Relaxed structures: Fm-3m Ca(100) on Fm-3m TiC(100)

5 cells of Ca(100) on 8 of TiC(100), with [031] along [001]; the film is strained by −1.5% and −1.5% in the plane and +1.8% along its normal. The learned potential PET-MAD placed the film on the substrate, for up to three pairs of terminations. DFT then relaxed up to 6 Å on each side of the interface, with the rest of the substrate held and the rest of the film rigid, and the same atoms of each slab alone.

The interface (C48Ca25Ti48), relaxed in r2SCAN+rVV10:
121
Lattice="6.1178 6.1178 0 -6.1178 6.1178 0 0 0 38.4" pbc="T T F"
C -0.001 0 6.886
C -3.06 3.059 6.886
C -0.001 3.059 6.886
C 3.058 3.059 6.886
C -3.06 6.118 6.886
C -0.001 6.118 6.886
C 3.058 6.118 6.886
C -0.001 9.177 6.886
Ti -1.531 1.53 6.986
Ti 1.528 1.53 6.986
Ti -4.59 4.589 6.986
Ti -1.531 4.589 6.986
Ti 1.528 4.589 6.986
Ti 4.587 4.589 6.986
Ti -1.531 7.648 6.986
Ti 1.528 7.648 6.986
Ti -0.001 0.002 9.075
C 1.528 1.529 9.059
Ti -3.06 3.061 9.075
Ti -0.001 3.061 9.075
Ti 3.058 3.061 9.075
C -1.531 4.588 9.059
C 1.528 4.588 9.059
C 4.587 4.588 9.059
Ti -3.06 6.12 9.075
Ti -0.001 6.12 9.075
Ti 3.058 6.12 9.075
C -1.531 7.647 9.059
C 1.528 7.647 9.059
C 4.587 7.647 9.059
Ti -0.001 9.178 9.075
C 1.528 10.706 9.059
C 0 -0.001 11.212
Ti -1.53 1.532 11.22
Ti 1.528 1.532 11.22
C -3.059 3.058 11.212
C 0 3.058 11.212
C 3.059 3.058 11.212
Ti -4.589 4.591 11.22
Ti -1.53 4.591 11.22
Ti 1.528 4.591 11.22
Ti 4.587 4.591 11.22
C -3.059 6.117 11.212
C 0 6.117 11.212
C 3.058 6.117 11.212
Ti -1.53 7.65 11.22
Ti 1.528 7.649 11.22
C 0 9.176 11.212
C -1.528 1.527 13.385
C 1.531 1.532 13.39
Ti 0.003 3.06 13.353
C -1.533 4.593 13.384
C 1.532 4.59 13.39
Ti -3.062 6.123 13.362
Ti -0.004 6.123 13.358
Ti 3.062 6.115 13.359
C 1.526 7.649 13.39
C -1.532 7.652 13.391
Ti -3.055 9.179 13.368
Ti -0.005 9.177 13.369
Ti 3.054 9.177 13.355
C -1.529 10.704 13.391
C 1.525 10.705 13.39
Ti 0.001 12.231 13.363
Ti -1.52 1.522 15.473
Ti 1.534 1.537 15.498
C 0.001 3.071 15.526
Ti -1.542 4.596 15.471
Ti 1.534 4.597 15.487
C -0.008 6.121 15.549
Ti 1.524 7.642 15.491
Ti -1.539 7.658 15.515
C 3.057 9.165 15.532
Ti -1.523 10.698 15.518
Ti 1.521 10.699 15.502
C 3.054 3.069 15.584
C -6.107 6.116 15.561
C -3.072 6.121 15.558
C 3.064 6.118 15.553
C 0.001 9.168 15.586
Ti -0.019 3.096 17.52
Ti 3.082 9.142 17.532
Ti 3.038 3.088 17.65
Ti -6.096 6.127 17.597
Ti -3.081 6.106 17.589
Ti -0.037 6.11 17.567
Ti 3.09 6.128 17.575
Ti 0.011 9.149 17.656
C -1.494 1.537 17.773
C 1.518 1.557 17.831
C -1.561 4.583 17.757
C 1.507 4.617 17.841
C 4.598 4.6 17.794
C -1.547 7.635 17.799
C 1.546 7.625 17.847
C 1.54 10.68 17.823
Ca 0.469 2.195 20.179
Ca -3.694 3.946 20.194
Ca 1.484 6.154 20.183
Ca -1.988 7.415 20.259
Ca -1.191 10.958 20.262
Ca -0.984 4.89 23.124
Ca 3.909 7.376 23.128
Ca 2.668 3.678 23.161
Ca -4.658 6.137 23.179
Ca 0.251 8.588 23.164
Ca 0.237 2.463 25.953
Ca -3.434 3.687 25.953
Ca 1.461 6.134 25.953
Ca -2.21 7.357 25.953
Ca -0.987 11.028 25.953
Ca 2.683 3.684 28.774
Ca -0.988 4.908 28.774
Ca -4.659 6.132 28.774
Ca 3.906 7.355 28.774
Ca 0.236 8.579 28.774
Ca 0.237 2.461 31.534
Ca -3.434 3.684 31.534
Ca 1.461 6.132 31.534
Ca -2.21 7.355 31.534
Ca -0.987 11.026 31.534

The strained slab of Fm-3m Ca(100) alone (Ca25), relaxed in r2SCAN+rVV10:
25
Lattice="6.1178 6.1178 0 -6.1178 6.1178 0 0 0 25.6" pbc="T T F"
Ca 0.232 2.463 7.234
Ca -3.439 3.687 7.234
Ca 1.455 6.134 7.234
Ca -2.216 7.358 7.234
Ca -0.992 11.028 7.234
Ca 2.677 3.688 9.973
Ca -0.994 4.912 9.973
Ca -4.665 6.135 9.973
Ca 3.9 7.359 9.973
Ca 0.23 8.582 9.973
Ca 0.232 2.466 12.785
Ca -3.439 3.69 12.785
Ca 1.455 6.137 12.785
Ca -2.215 7.36 12.785
Ca -0.992 11.031 12.785
Ca 2.678 3.688 15.606
Ca -0.993 4.911 15.606
Ca -4.664 6.135 15.606
Ca 3.901 7.358 15.606
Ca 0.231 8.582 15.606
Ca 0.232 2.464 18.366
Ca -3.439 3.688 18.366
Ca 1.456 6.135 18.366
Ca -2.215 7.358 18.366
Ca -0.992 11.029 18.366
